Relaxed structures from a DFT study of an O vacancy near the interface of amorphous HfO2 on amorphous Al2O3

They can include metastable forms and reference structures, such as a clean host or a free molecule. Learned potentials proposed many of the starting structures, and made any amorphous part.

A reaction's end (Al52H2Hf40O157), relaxed in r2SCAN:
251
Lattice="11 0 0 0 11 0 0 0 23.3476" pbc="T T T"
Al 3.336 7.156 0.043
O 0.783 4.51 0.151
Hf 0.082 6.554 0.233
Hf 1.204 9.499 0.36
O 2.435 0.164 0.534
Hf 4.721 2.281 0.452
O 9.694 3.092 0.521
O 3.783 5.446 0.542
O 7.145 7.255 0.628
Hf 8.194 1.844 0.803
Hf 4.545 9.984 0.99
O 10.093 8.232 1.136
Hf 8.108 8.941 1.085
O 1.736 7.596 1.233
O 4.449 7.806 1.349
O 8.611 10.974 1.428
O 7.525 4.976 1.6
O 1.001 1.938 1.67
Hf 5.42 5.801 1.832
O 6.341 9.8 1.811
O 5.1 3.738 1.948
O 4.442 1.111 2.009
O 10.264 5.678 2.032
Hf 0.11 3.77 2.149
O 0.888 9.865 2.358
O 7.087 1.754 2.595
Hf 2.351 0.696 2.74
O 3.45 9.905 2.664
O 1.692 4.385 3.053
Hf 2.99 7.96 3.126
Hf 10.772 8.225 3.117
O 8.503 9.029 3.151
Hf 8.486 5.271 3.365
O 4.018 6.26 3.38
Hf 7.393 10.881 3.364
O 9.578 3.483 3.522
O 6.652 6.492 3.463
Hf 5.295 2.595 3.665
O 1.296 7.087 3.796
O 3.454 1.821 4.092
O 9.521 6.963 4.178
O 7.096 3.953 4.296
O 9.006 0.511 4.423
O 1.27 0.808 4.424
O 4.509 4.206 4.568
Hf 2.607 5.122 4.622
Hf 7.578 7.965 4.734
O 6.43 9.739 4.753
Hf 8.428 2.457 5.005
O 3.313 8.445 5.011
O 10.865 9.074 4.955
O 6.489 1.522 5.094
Hf 10.779 0.039 5.448
Hf 5.811 5.583 5.402
O 1.886 3.514 5.609
O 7.88 5.994 5.578
O 5.875 7.564 5.875
O 4.199 0.187 6.01
Hf 2.631 1.55 6.051
O 10.31 1.987 6.112
O 10.23 5.093 6.15
Hf 10.687 7.162 6.099
Hf 4.71 9.245 6.102
O 1.478 6.046 6.209
O 8.64 8.595 6.258
O 3.979 5.716 6.573
O 4.301 2.699 6.688
O 8.242 3.186 6.832
O 1.431 10.941 6.801
Hf 5.663 1.234 7.194
Hf 0.795 4.148 7.191
O 6.388 4.912 7.223
O 7.771 0.846 7.406
Hf 8.5 5.119 7.364
O 1.032 8.176 7.402
O 9.938 10.609 7.397
Hf 7.959 9.864 7.58
O 5.927 10.152 7.698
O 1.639 2.372 7.83
Hf 2.664 6.949 7.79
O 9.701 6.91 7.847
Hf 9.486 1.807 8.02
Hf 4.693 4.196 7.995
O 3.81 8.672 7.951
O 2.134 5.042 8.447
Hf 0.661 9.945 8.359
O 3.873 0.807 8.526
O 10.093 3.819 8.498
O 5.979 2.611 8.714
O 0.009 0.845 9.352
O 8.182 5.583 9.374
O 4.584 5.767 9.418
O 8.443 9.323 9.387
O 3.727 3.231 9.537
Hf 4.319 10.141 9.517
Hf 2.208 1.692 9.673
O 2.094 10.398 9.742
Hf 9.385 7.297 9.846
O 8.755 2.039 9.895
O 2.526 7.073 9.945
O 0.076 8.562 9.926
O 5.813 8.644 10.018
O 5.896 0.191 10.4
O 1.464 3.575 10.545
Hf 8.915 4.003 10.481
Hf 2.91 4.905 10.465
Hf 5.449 2.317 10.724
H 7.036 3.663 10.754
Hf 4.56 7.337 10.756
O 10.211 5.851 10.979
Hf 7.255 9.762 11.055
Hf 10.154 0.95 11.238
O 3.64 1.307 11.194
O 3.579 9.068 11.248
O 8.279 7.886 11.433
Hf 1.454 9.006 11.375
O 1.168 1.409 11.696
O 4.578 3.978 11.713
O 8.283 0.311 11.813
O 10.15 2.936 11.802
O 5.939 6.627 12.145
O 10.913 10.138 12.073
Al 0.866 3.24 12.153
H 8.308 4.501 12.235
O 3.386 6.1 12.201
O 6.398 2.025 12.628
Al 2.7 1.207 12.717
Al 10.602 6.186 12.657
O 0.947 7.45 12.734
Al 5.097 5.22 12.831
Al 7.408 7.364 12.916
O 6.826 9.153 12.976
O 0.686 4.831 13.054
O 2.064 10.423 13.235
Al 8.039 1.379 13.293
O 2.191 2.912 13.367
O 8.954 6.327 13.521
O 9.866 0.909 13.573
Al 2.421 6.762 13.566
O 4.158 0.663 13.695
Al 0.285 10.734 13.84
O 6.461 4.541 13.892
Al 8.221 4.584 13.964
Al 5.58 1.559 14.121
O 3.413 8.168 14.073
O 8.604 2.868 14.227
Al 3.524 10.023 14.285
O 6.988 0.497 14.537
O 4.463 5.712 14.497
Al 6.789 9.727 14.649
Al 1.532 4.096 14.651
O 6.694 7.315 14.723
O 0.838 1.201 14.932
Al 10.199 2.167 14.892
Al 4.838 7.502 14.998
O 1.97 5.863 15.056
O 10.749 9.664 15.164
O 10.833 3.844 15.313
Al 5.441 4.483 15.322
O 5.123 9.477 15.267
O 5.231 2.695 15.504
O 8.168 9.179 15.624
O 8.377 5.203 15.791
O 3.057 10.809 15.818
Al 8.171 7.297 15.855
Al 2.184 1.356 16.041
O 2.4 3.215 15.989
O 9.962 7.085 16.159
O 9.585 1.229 16.265
Al 9.274 10.42 16.342
Al 10.24 5.205 16.408
Al 0.034 8.475 16.461
O 4.256 7.246 16.653
Al 2.307 6.273 16.808
O 5.866 4.897 16.981
Al 4.306 10.273 17.03
O 1.607 7.937 17.131
Al 5.53 2.295 17.268
O 0.728 5.521 17.336
O 7.247 2.852 17.422
Al 7.661 4.692 17.383
O 5.359 0.615 17.542
O 7.35 7.125 17.468
Al 8.53 1.664 17.573
O 10.339 9.71 17.602
O 8.01 10.992 17.617
O 2.529 1.552 17.747
Al 2.542 3.387 17.782
Al 5.592 7.544 17.78
O 9.574 4.402 17.921
O 3.194 5.154 17.915
O 5.481 9.251 17.972
O 2.937 10.064 18.226
O 4.421 3.137 18.455
Al 4.896 4.949 18.521
Al 6.753 10.312 18.626
Al 2.09 8.649 18.69
O 1.157 3.536 18.929
Al 0.169 5.051 19.013
O 9.174 2.057 19.139
O 7.634 5.146 19.122
O 5.303 6.571 19.188
Al 10.677 10.379 19.215
Al 2.679 0.509 19.264
Al 7.998 7.017 19.267
O 0.844 0.641 19.526
O 9.719 6.92 19.496
O 7.588 8.903 19.455
Al 8.826 3.846 19.604
O 0.661 8.995 19.667
O 1.113 6.258 19.97
O 3.046 7.925 19.956
O 6.698 0.435 20.101
Al 0.975 2.308 20.191
O 2.729 1.993 20.303
O 5.346 4.44 20.308
Al 3.963 3.201 20.426
O 9.45 10.772 20.39
Al 8.271 1.27 20.522
O 10.283 4.232 20.543
Al 10.998 7.566 20.458
O 3.776 10.652 20.553
O 7.827 3.033 20.842
Al 2.69 6.318 20.794
Al 5.746 6.112 20.998
O 7.269 7.029 20.995
O 2.971 4.537 21.131
Al 7.251 8.774 21.179
Al 3.978 8.893 21.155
Al 5.289 0.311 21.269
O 5.068 2.245 21.44
O 5.657 9.387 21.552
Al 6.394 3.497 21.653
O 4.333 6.972 21.726
O 0.487 2.416 21.912
Al 9.558 10.638 22.141
O 0.095 8.091 22.164
O 8.51 1.036 22.297
Al 10.399 3.873 22.358
O 6.431 5.115 22.416
O 8.399 9.319 22.424
O 1.963 6.362 22.452
O 9.473 5.542 22.723
O 3.129 8.956 22.808
Al 2.533 4.563 22.916
O 0.104 10.955 22.883
O 5.202 0.391 23.048
O 2.852 2.799 23.237
Al 1.365 1.551 23.278
O 6.644 2.733 23.296
Al 7.815 5.735 23.345

A reaction's end (Al52Hf40O157), relaxed in r2SCAN:
249
Lattice="11 0 0 0 11 0 0 0 23.3476" pbc="T T T"
Al 3.313 7.17 0.02
O 0.764 4.525 0.151
Hf 0.053 6.562 0.25
Hf 1.201 9.512 0.34
Hf 4.704 2.304 0.446
O 2.428 0.177 0.53
O 9.68 3.083 0.512
O 3.76 5.462 0.53
O 7.126 7.274 0.614
Hf 8.177 1.847 0.815
Hf 4.521 10 0.974
Hf 8.072 8.955 1.102
O 1.751 7.615 1.163
O 10.054 8.233 1.156
O 4.429 7.834 1.327
O 8.603 10.989 1.475
O 7.48 4.985 1.586
O 0.999 1.947 1.679
O 6.316 9.836 1.809
Hf 5.358 5.824 1.851
O 4.408 1.156 2.011
O 5.066 3.764 1.959
O 10.191 5.646 2.014
Hf 0.076 3.777 2.155
O 0.88 9.87 2.348
O 7.058 1.769 2.615
O 3.435 9.939 2.648
Hf 2.346 0.727 2.759
O 1.646 4.416 3.048
Hf 2.899 7.999 3.066
Hf 10.666 8.341 3.151
O 8.438 9.042 3.177
Hf 8.429 5.264 3.333
O 3.906 6.281 3.324
Hf 7.373 10.901 3.387
O 9.54 3.479 3.527
O 6.593 6.468 3.486
Hf 5.282 2.632 3.667
O 1.18 7.183 3.69
O 3.476 1.822 4.141
O 9.412 6.962 4.176
O 7.079 3.966 4.336
O 1.247 0.862 4.439
O 8.961 0.563 4.488
O 4.494 4.224 4.614
Hf 2.591 5.168 4.614
Hf 7.447 7.933 4.731
O 6.347 9.75 4.737
Hf 8.378 2.511 5.05
O 3.196 8.533 4.951
O 10.759 9.161 4.973
O 6.445 1.544 5.137
Hf 10.761 0.106 5.484
O 1.895 3.512 5.566
Hf 5.689 5.556 5.639
O 7.729 6.048 5.747
O 5.745 7.585 5.865
O 1.284 6.05 6.036
Hf 4.614 9.267 6.037
O 4.161 0.249 6.082
Hf 2.623 1.627 6.104
O 10.021 5.069 6.115
Hf 10.487 7.173 6.085
O 10.279 2.09 6.187
O 8.572 8.594 6.223
O 3.784 5.887 6.446
O 1.406 0.013 6.825
O 8.074 3.162 6.909
O 4.327 2.796 7
Hf 0.607 4.104 6.998
Hf 5.633 1.221 7.188
O 0.877 8.211 7.3
O 9.886 10.62 7.412
O 7.712 0.806 7.492
O 6.249 5.003 7.51
Hf 8.393 5.104 7.476
Hf 7.905 9.819 7.583
Hf 2.494 6.951 7.65
O 5.865 10.097 7.696
O 1.586 2.413 7.832
O 3.672 8.679 7.845
O 9.574 6.907 7.863
Hf 9.402 1.784 8.078
O 10.028 3.807 8.418
O 1.531 5.266 8.364
Hf 0.634 9.937 8.361
Hf 4.878 4.019 8.637
O 3.849 0.759 8.676
O 5.988 2.328 8.92
O 4.121 5.901 9.316
O 10.989 0.815 9.368
O 8.357 9.223 9.375
Hf 4.276 9.887 9.436
O 8.322 5.493 9.532
Hf 2.203 1.651 9.612
O 3.183 3.495 9.679
O 2.108 10.316 9.761
O 2.07 7.267 9.854
Hf 9.399 7.332 9.87
O 10.939 8.694 9.903
O 8.843 2.156 9.987
O 5.809 8.44 10.024
Hf 2.179 5.233 10.276
Hf 9.526 4.045 10.493
O 5.83 10.934 10.454
O 0.775 3.8 10.554
O 5.632 3.991 10.76
Hf 5.574 1.901 10.876
Hf 4.643 7.052 10.894
O 10.458 6.013 11.011
Hf 7.241 9.604 11.088
O 3.618 8.845 11.19
Hf 10.187 0.85 11.29
O 3.69 1.496 11.254
Hf 1.5 8.841 11.305
O 8.415 7.894 11.545
O 1.247 1.461 11.6
O 8.251 0.258 11.778
Al 6.822 4.664 11.9
O 3.199 5.977 11.984
O 6.239 6.421 11.983
O 10.105 2.755 12.098
O 10.983 10.111 12.086
Al 0.844 3.189 12.219
Al 2.724 1.215 12.736
O 6.478 2.065 12.683
Al 10.745 6.24 12.752
O 1.095 7.434 12.818
Al 7.488 7.286 12.981
O 6.792 9.058 13.007
O 0.661 4.773 13.107
O 2.125 10.469 13.215
Al 8.126 1.34 13.314
O 2.222 2.904 13.362
O 9.07 6.217 13.523
Al 2.74 6.617 13.61
O 4.246 0.647 13.655
O 9.843 0.755 13.658
O 6.668 4.588 13.778
Al 0.34 10.663 13.851
O 3.528 8.203 14.003
Al 8.401 4.545 14.11
Al 5.63 1.548 14.182
O 8.639 2.805 14.31
Al 3.565 10.021 14.258
O 4.405 5.884 14.446
O 7.031 0.477 14.518
Al 1.532 4.089 14.673
Al 6.825 9.72 14.657
O 6.774 7.269 14.753
O 0.864 1.193 14.9
Al 10.235 2.11 14.92
Al 4.895 7.54 15.017
Al 5.447 4.634 15.053
O 1.974 5.838 15.068
O 10.809 9.637 15.199
O 5.253 2.837 15.347
O 10.829 3.82 15.347
O 5.179 9.491 15.299
O 8.213 9.186 15.62
O 8.43 5.201 15.842
O 3.054 10.795 15.779
Al 8.195 7.335 15.926
Al 2.194 1.339 16.043
O 2.405 3.194 15.986
O 9.973 7.085 16.198
O 9.642 1.209 16.322
Al 9.324 10.414 16.35
Al 10.26 5.19 16.455
Al 0.062 8.458 16.491
O 4.306 7.346 16.685
Al 2.297 6.27 16.803
O 5.86 4.892 16.855
Al 4.348 10.319 16.99
Al 5.51 2.431 17.122
O 1.631 7.933 17.141
O 5.294 0.757 17.249
O 7.256 2.853 17.362
Al 7.627 4.657 17.352
O 0.741 5.521 17.354
O 7.353 7.193 17.506
Al 8.513 1.651 17.57
O 10.353 9.695 17.629
O 8.019 10.972 17.617
O 2.491 1.552 17.75
Al 2.548 3.392 17.776
Al 5.605 7.644 17.823
O 3.198 5.184 17.898
O 9.612 4.387 17.957
O 5.533 9.365 18.034
O 2.973 10.079 18.204
O 4.419 3.174 18.399
Al 4.909 4.991 18.436
Al 2.124 8.667 18.68
Al 6.893 10.249 18.719
O 1.181 3.549 18.948
Al 0.175 5.051 19.032
O 9.14 2.059 19.137
O 7.628 5.135 19.077
O 5.325 6.59 19.175
Al 10.7 10.383 19.235
Al 2.695 0.516 19.253
Al 8.014 6.984 19.285
O 9.734 6.895 19.512
O 7.664 8.868 19.53
O 0.864 0.641 19.556
Al 8.838 3.85 19.596
O 0.69 8.997 19.674
O 3.073 7.931 19.938
O 1.129 6.268 19.959
O 6.713 0.445 20.09
Al 1.011 2.315 20.202
O 2.764 2.003 20.287
O 5.369 4.445 20.262
Al 3.992 3.223 20.384
O 9.458 10.789 20.395
Al 8.276 1.292 20.539
Al 0.015 7.567 20.461
O 3.792 10.659 20.541
O 10.286 4.24 20.553
Al 2.701 6.323 20.777
O 7.855 3.058 20.871
Al 5.726 6.098 20.985
O 7.271 6.984 21.012
O 2.997 4.545 21.12
Al 3.989 8.904 21.142
Al 7.257 8.722 21.239
Al 5.294 0.327 21.26
O 5.083 2.256 21.416
O 5.673 9.39 21.547
Al 6.397 3.502 21.649
O 4.332 6.981 21.717
O 0.493 2.425 21.913
Al 9.55 10.639 22.145
O 0.074 8.103 22.171
O 8.482 1.022 22.314
Al 10.387 3.882 22.359
O 6.391 5.11 22.418
O 1.946 6.362 22.422
O 8.4 9.32 22.449
O 9.447 5.552 22.723
O 3.125 8.98 22.777
Al 2.515 4.578 22.898
O 0.086 10.969 22.892
O 5.182 0.411 23.039
O 2.839 2.816 23.231
Al 1.361 1.568 23.287
O 6.633 2.739 23.303
Al 7.78 5.745 23.331
